Relaxed structures: P21/c As2Se3(010) on I-42d MgGeAs2(001)

2 cells of As2Se3(010) on 3 of MgGeAs2(001), with [100] along [110]; the film is strained by +4.0% and −2.4% in the plane and −0.6% along its normal. The learned potential PET-MAD placed the film on the substrate, for up to three pairs of terminations. DFT then relaxed up to 6 Å on each side of the interface, with the rest of the substrate held and the rest of the film rigid, and the same atoms of each slab alone.

The strained slab of P21/c As2Se3(010) alone (40 As and 60 Se atoms), relaxed in r2SCAN+rVV10:
100
Lattice="5.9442 5.9442 0 -11.8884 5.9442 0 0 0 36" pbc="T T F"
Se -5.165 3.172 6.528
Se -2.191 6.143 6.528
Se 1.813 2.176 6.664
Se 4.784 5.148 6.664
As -5.311 5.455 7.375
As -2.34 8.427 7.376
Se -1.545 2.772 7.534
Se 1.426 5.746 7.534
As -7.783 7.958 7.507
As -4.811 10.931 7.507
Se -7.507 5.736 8.528
Se -4.536 8.71 8.528
As -1.823 4.981 8.602
As 1.148 7.955 8.602
As 0.605 2.523 8.7
As 3.576 5.495 8.699
Se -4.119 5.105 9.424
Se -1.148 8.077 9.424
Se -11.102 6.164 9.579
Se -8.129 9.136 9.578
Se -2.02 2.585 11.446
Se 0.952 5.557 11.446
Se -6.053 6.615 11.71
Se -3.081 9.587 11.71
As 1.117 3.266 12.325
As 4.089 6.238 12.325
Se -5.642 3.031 12.549
Se -2.67 6.003 12.549
As -8.339 6.725 12.523
As -5.367 9.697 12.523
As -2.396 3.748 13.542
Se -11.59 6.002 13.524
As 0.576 6.72 13.542
Se -8.618 8.974 13.524
As -4.824 6.241 13.744
As -1.852 9.213 13.744
Se -0.112 3.641 14.359
Se 2.86 6.614 14.359
Se -7.973 5.557 14.62
Se -5.001 8.53 14.62
Se -5.169 3.091 16.406
Se -2.197 6.064 16.406
Se 1.839 2.027 16.669
Se 4.811 4.999 16.669
As -5.329 5.379 17.293
As -2.357 8.351 17.293
Se -1.542 2.639 17.504
Se 1.43 5.611 17.504
As -7.765 7.866 17.495
As -4.793 10.838 17.495
As -1.827 4.892 18.5
Se -7.484 5.612 18.487
As 1.145 7.864 18.5
Se -4.512 8.585 18.487
As 0.612 2.406 18.702
As 3.585 5.378 18.702
Se -4.107 5 19.327
Se -1.135 7.972 19.327
Se -11.113 6.064 19.589
Se -8.141 9.036 19.589
Se -2.02 2.585 21.37
Se 0.952 5.557 21.37
Se -6.053 6.615 21.634
Se -3.081 9.587 21.634
As 1.117 3.266 22.25
As 4.089 6.238 22.25
As -8.339 6.725 22.447
As -5.367 9.697 22.447
Se -5.642 3.031 22.474
Se -2.67 6.003 22.474
Se -11.59 6.002 23.448
Se -8.618 8.974 23.448
As -2.396 3.748 23.466
As 0.576 6.72 23.466
As -4.824 6.241 23.668
As -1.852 9.213 23.668
Se -0.112 3.641 24.283
Se 2.86 6.614 24.283
Se -7.973 5.557 24.544
Se -5.001 8.53 24.544
Se -5.184 3.198 26.428
Se -2.212 6.17 26.428
Se 1.826 2.124 26.567
Se 4.798 5.096 26.567
As -5.335 5.496 27.329
As -2.363 8.468 27.329
As -7.767 7.961 27.42
As -4.795 10.934 27.42
Se -1.574 2.753 27.513
Se 1.398 5.726 27.513
As -1.842 4.995 28.5
Se -7.499 5.731 28.461
As 1.13 7.967 28.5
Se -4.527 8.703 28.461
As 0.641 2.496 28.615
As 3.613 5.468 28.615
Se -4.128 5.121 29.365
Se -1.155 8.093 29.365
Se -11.136 6.154 29.48
Se -8.164 9.126 29.48
